Relaxed structures: P-42m AgIn5Se8(001) on P4mm BaTiO3(100)

2 cells of AgIn5Se8(001) on 4 of BaTiO3(100), with [100] along [011]; the film is strained by −1.7% and −3.2% in the plane and +3.1% along its normal. The learned potential PET-MAD placed the film on the substrate, for up to three pairs of terminations. DFT then relaxed up to 6 Å on each side of the interface, with the rest of the substrate held and the rest of the film rigid, and the same atoms of each slab alone.

The interface (4 Ag, 20 Ba, 20 In, 60 O, 32 Se and 20 Ti atoms), relaxed in r2SCAN+rVV10:
156
Lattice="3.9762 4.0379 0 -7.9523 8.0758 0 0 0 56" pbc="T T F"
O 0.096 1.929 6.69
O -1.941 3.887 6.712
O 2.035 3.887 6.712
O -3.88 5.967 6.69
O 0.096 5.967 6.69
O -5.917 7.925 6.712
O -1.941 7.925 6.712
O -3.88 10.005 6.69
Ti -2.064 2.096 6.822
Ti 1.912 2.096 6.822
Ti -6.04 6.134 6.822
Ti -2.064 6.134 6.822
Ba -0.019 4.047 8.622
Ba 3.957 4.047 8.622
Ba -3.995 8.085 8.622
Ba -0.019 8.085 8.622
O -1.966 6.004 8.702
O 2.011 6.004 8.702
O -5.942 10.042 8.702
O -1.966 10.042 8.702
O 0.048 1.962 10.69
Ti -2.057 2.101 10.707
Ti 1.919 2.101 10.707
O -1.969 3.935 10.692
O 2.007 3.935 10.692
O -3.928 6 10.69
O 0.048 6 10.69
Ti -6.033 6.139 10.707
Ti -2.057 6.139 10.707
O -5.945 7.973 10.692
O -1.969 7.973 10.692
O -3.928 10.038 10.69
Ba 0 0.013 12.675
Ba -3.976 4.051 12.675
Ba 0 4.051 12.675
O -1.988 6.012 12.675
O 1.988 6.012 12.675
Ba -3.976 8.088 12.675
O -5.964 10.05 12.675
O -1.988 10.05 12.675
O 0 1.974 14.663
Ti -1.988 2.087 14.663
Ti 1.988 2.087 14.663
O -1.988 3.953 14.663
O 1.988 3.953 14.663
O -3.976 6.012 14.663
O 0 6.012 14.663
Ti -5.964 6.125 14.663
Ti -1.988 6.125 14.663
O -5.964 7.991 14.663
O -1.988 7.991 14.663
O -3.976 10.05 14.663
Ba 0 0.013 16.651
Ba -3.976 4.051 16.651
Ba 0 4.051 16.651
O -1.988 6.012 16.651
O 1.988 6.012 16.651
Ba -3.976 8.088 16.651
O -5.964 10.05 16.651
O -1.988 10.05 16.651
O 0 1.974 18.64
Ti -1.988 2.087 18.64
Ti 1.988 2.087 18.64
O -1.988 3.953 18.64
O 1.988 3.953 18.64
O -3.976 6.012 18.64
O 0 6.012 18.64
Ti -5.964 6.125 18.64
Ti -1.988 6.125 18.64
O -5.964 7.991 18.64
O -1.988 7.991 18.64
O -3.976 10.05 18.64
Ba 0.001 4.047 20.611
Ba -3.989 4.06 20.608
O -1.976 6.002 20.596
O 1.99 6.017 20.645
Ba -7.944 8.076 20.61
Ba -3.979 8.089 20.607
O -1.988 10.048 20.593
O -5.974 10.055 20.595
Ti -1.998 2.07 22.605
O -1.988 3.949 22.645
O 1.987 3.978 22.649
O -3.969 6.018 22.622
O 0.022 6.012 22.648
O -5.962 8.013 22.631
O -1.985 8.007 22.632
O -3.975 10.058 22.624
O -0.014 1.975 22.652
Ti 1.99 2.071 22.672
Ti -5.97 6.117 22.659
Ti -2.006 6.121 22.668
Ba -0.008 4.047 24.518
Ba -4.004 4.079 24.545
O -1.988 6.002 24.52
Ba -7.929 8.067 24.545
O -5.957 10.045 24.525
O -1.986 10.049 24.515
O 1.992 6.012 24.636
Ba -3.98 8.098 24.57
Ag 1.976 6.051 26.812
Se -5.992 8.018 27.729
Se -2 8.086 27.731
Se 1.957 3.675 27.796
Se -2 4.375 27.802
In -3.997 8.06 29.288
In -0.068 8.087 29.342
In -3.95 12.07 29.337
In -0.019 4.023 29.386
Se -0.259 1.975 31.031
Se -4.211 6.07 31.04
Se 0.217 6.067 31.035
Se -3.787 10.051 31.038
In 1.966 2.003 32.417
In -2.011 6.04 32.417
Se -2.012 3.8 33.751
Se 1.972 4.241 33.751
Se -5.988 7.838 33.751
Se -2.004 8.279 33.751
In -0.022 4.02 35.481
In 3.954 4.021 35.488
In -3.998 8.058 35.481
In -0.022 8.059 35.488
Se 0.197 2.003 37.029
Se -3.779 6.041 37.029
Se -0.224 6.037 37.031
Se -4.2 10.075 37.031
Ag 1.975 6.044 38.486
Ag -2.001 10.082 38.486
Se 1.961 3.803 39.862
Se -2.007 4.247 39.863
Se -2.015 7.841 39.862
Se -5.983 8.285 39.863
In -0.023 4.019 41.439
In 3.954 4.018 41.428
In -3.999 8.056 41.439
In -0.022 8.055 41.428
Se -0.244 1.995 43.139
Se -4.22 6.033 43.139
Se 0.199 6.042 43.138
Se -3.777 10.08 43.138
In 1.966 2.003 44.514
In -2.011 6.04 44.514
Se -1.977 3.809 45.832
Se 1.927 4.229 45.84
Se -6.019 7.835 45.867
Se -1.982 8.283 45.865
In -0.029 4.018 47.633
In 3.89 4.097 47.586
In 0.036 7.973 47.582
In -3.998 8.055 47.558
Se -3.548 6.028 49.114
Se -4.451 10.075 49.116
Se -0.057 2.004 49.167
Se 0.002 6.032 49.168
Ag -2.012 10.068 49.335

The strained slab of P-42m AgIn5Se8(001) alone (4 Ag, 20 In and 32 Se atoms), relaxed in r2SCAN+rVV10:
56
Lattice="3.9762 4.0379 0 -7.9523 8.0758 0 0 0 35.84" pbc="T T F"
Ag 1.964 6.037 7.035
Se 1.966 3.59 7.248
Se -2.006 4.447 7.246
Se -5.989 8.04 7.19
Se -2.008 8.076 7.187
In -3.997 8.062 8.742
In -0.02 4.024 8.843
In -0.098 8.123 8.802
In -3.921 12.033 8.806
Se -0.254 1.97 10.5
Se -4.212 6.082 10.52
Se 0.202 6.077 10.5
Se -3.788 10.037 10.524
In 1.963 2.004 11.888
In -2.013 6.042 11.888
Se -2.015 3.801 13.221
Se 1.969 4.242 13.222
Se -5.991 7.839 13.221
Se -2.007 8.28 13.222
In -0.024 4.022 14.952
In 3.951 4.022 14.959
In -4.001 8.059 14.952
In -0.025 8.06 14.959
Se 0.194 2.004 16.5
Se -3.782 6.042 16.5
Se -0.227 6.038 16.501
Se -4.203 10.076 16.501
Ag 1.973 6.045 17.957
Ag -2.003 10.083 17.957
Se 1.958 3.804 19.333
Se -2.01 4.248 19.334
Se -2.018 7.842 19.333
Se -5.986 8.286 19.334
In -0.025 4.02 20.909
In 3.952 4.019 20.899
In -4.001 8.058 20.909
In -0.025 8.057 20.899
Se -0.247 1.997 22.609
Se -4.223 6.035 22.609
Se 0.196 6.043 22.609
Se -3.78 10.081 22.609
In 1.963 2.004 23.984
In -2.013 6.042 23.984
Se -1.98 3.81 25.303
Se 1.924 4.23 25.311
Se -6.022 7.837 25.338
Se -1.984 8.285 25.336
In -4.001 8.056 27.028
In -0.031 4.02 27.104
In 3.888 4.098 27.057
In 0.033 7.975 27.052
Se -0.06 2.005 28.638
Se -3.551 6.03 28.585
Se -0.001 6.033 28.639
Se -4.454 10.076 28.586
Ag -2.014 10.069 28.805

The interface (4 Ag, 20 Ba, 20 In, 60 O, 32 Se and 20 Ti atoms), relaxed in r2SCAN+rVV10:
156
Lattice="3.9762 4.0379 0 -7.9523 8.0758 0 0 0 56" pbc="T T F"
O -1.995 6.006 6.93
O 1.981 6.006 6.93
O -5.971 10.044 6.93
O -1.995 10.044 6.93
Ba 0.01 0.02 6.975
Ba -3.967 4.058 6.975
Ba 0.01 4.058 6.975
Ba -3.966 8.096 6.975
O -0.009 1.98 8.841
Ti -1.972 2.074 8.823
Ti 2.004 2.074 8.823
O -1.99 3.969 8.833
O 1.986 3.969 8.833
O -3.985 6.018 8.841
O -0.009 6.018 8.841
Ti -5.949 6.112 8.823
Ti -1.972 6.112 8.823
O -5.966 8.007 8.833
O -1.99 8.007 8.833
O -3.985 10.056 8.841
Ba 0.004 0.014 10.88
Ba -3.973 4.052 10.88
Ba 0.004 4.052 10.88
O -1.99 6.01 10.87
O 1.986 6.01 10.87
Ba -3.973 8.089 10.88
O -5.966 10.048 10.87
O -1.99 10.048 10.87
O 0 1.974 12.84
Ti -1.988 2.087 12.84
Ti 1.988 2.087 12.84
O -1.988 3.953 12.84
O 1.988 3.953 12.84
O -3.976 6.012 12.84
O 0 6.012 12.84
Ti -5.964 6.125 12.84
Ti -1.988 6.125 12.84
O -5.964 7.991 12.84
O -1.988 7.991 12.84
O -3.976 10.05 12.84
Ba 0 0.013 14.829
Ba -3.976 4.051 14.829
Ba 0 4.051 14.829
O -1.988 6.012 14.829
O 1.988 6.012 14.829
Ba -3.976 8.088 14.829
O -5.964 10.05 14.829
O -1.988 10.05 14.829
O 0 1.974 16.817
Ti -1.988 2.087 16.817
Ti 1.988 2.087 16.817
O -1.988 3.953 16.817
O 1.988 3.953 16.817
O -3.976 6.012 16.817
O 0 6.012 16.817
Ti -5.964 6.125 16.817
Ti -1.988 6.125 16.817
O -5.964 7.991 16.817
O -1.988 7.991 16.817
O -3.976 10.05 16.817
Ba 0 0.013 18.805
Ba -3.976 4.051 18.805
Ba 0 4.051 18.805
O -1.988 6.012 18.805
O 1.988 6.012 18.805
Ba -3.976 8.088 18.805
O -5.964 10.05 18.805
O -1.988 10.05 18.805
O 0.046 1.972 20.789
Ti -2.044 2.111 20.791
Ti 1.925 2.109 20.779
O 2.01 3.943 20.793
O -1.967 3.952 20.784
O -3.937 6.003 20.796
O 0.046 6.014 20.795
Ti -2.052 6.137 20.781
O -5.954 7.965 20.793
O -1.977 7.98 20.782
O -3.939 10.035 20.785
Ti -2.063 10.163 20.762
O -1.946 1.992 22.778
O -1.966 6.018 22.786
Ba -4.032 8.051 22.84
Ba -0.013 8.08 22.842
O -5.934 10.039 22.778
O -1.991 10.01 22.783
Ba -0.007 0.031 22.855
Ba -0.011 4.08 22.85
Ti -2.058 2.156 24.699
Ti 1.915 2.159 24.667
O 2.036 3.933 24.703
O -1.934 3.951 24.722
Ti -2.08 6.141 24.692
O -1.96 7.969 24.732
Ti -2.11 10.06 24.651
O 0.103 1.961 24.793
O -3.884 5.984 24.788
O 0.108 6.021 24.781
O -5.94 7.872 24.761
O -3.927 9.98 24.796
Ag -5.749 7.855 27.003
Se -1.872 5.544 27.497
Se 2.118 5.672 27.498
Se 2.136 2.22 27.581
Se -1.873 9.41 27.569
In -3.813 6.028 29.017
In 0.113 6.077 28.968
In 0.052 2.06 29.067
In -3.797 10.073 29.123
Se -3.656 3.977 30.746
Se -0.097 4.052 30.766
Se -4.093 7.994 30.757
Se -7.593 8.075 30.767
In 2.105 3.969 32.133
In -1.871 8.007 32.133
Se -1.865 2.17 33.467
Se -1.873 5.767 33.466
Se -5.841 6.207 33.467
Se -5.849 9.805 33.466
In 0.117 1.95 35.204
In -3.859 5.987 35.204
In 0.117 5.987 35.197
In -3.859 10.025 35.197
Se 0.336 3.969 36.745
Se 3.891 3.966 36.746
Se -3.64 8.007 36.745
Se -0.085 8.004 36.746
Ag -1.862 3.973 38.202
Ag -5.838 8.011 38.202
Se 2.108 2.175 39.579
Se 2.1 5.77 39.578
Se -1.868 6.213 39.579
Se -1.876 9.807 39.578
In 0.117 1.946 41.144
In -3.859 5.984 41.144
In 0.116 5.985 41.155
In -3.86 10.023 41.155
Se -3.638 3.971 42.854
Se -0.105 3.962 42.855
Se -7.614 8.009 42.854
Se -4.081 8 42.855
In 2.105 3.969 44.23
In -1.871 8.007 44.23
Se -5.814 9.813 45.548
Se -1.842 2.174 45.581
Se -1.904 5.764 45.583
Se -5.886 6.196 45.556
In 0.175 1.864 47.298
In 0.117 5.983 47.273
In -3.923 6.063 47.302
In -3.866 10.023 47.349
Se 0.567 3.957 48.83
Se -0.336 8.004 48.832
Se -7.811 7.998 48.884
Se -3.894 8.008 48.883
Ag -1.873 3.959 49.051
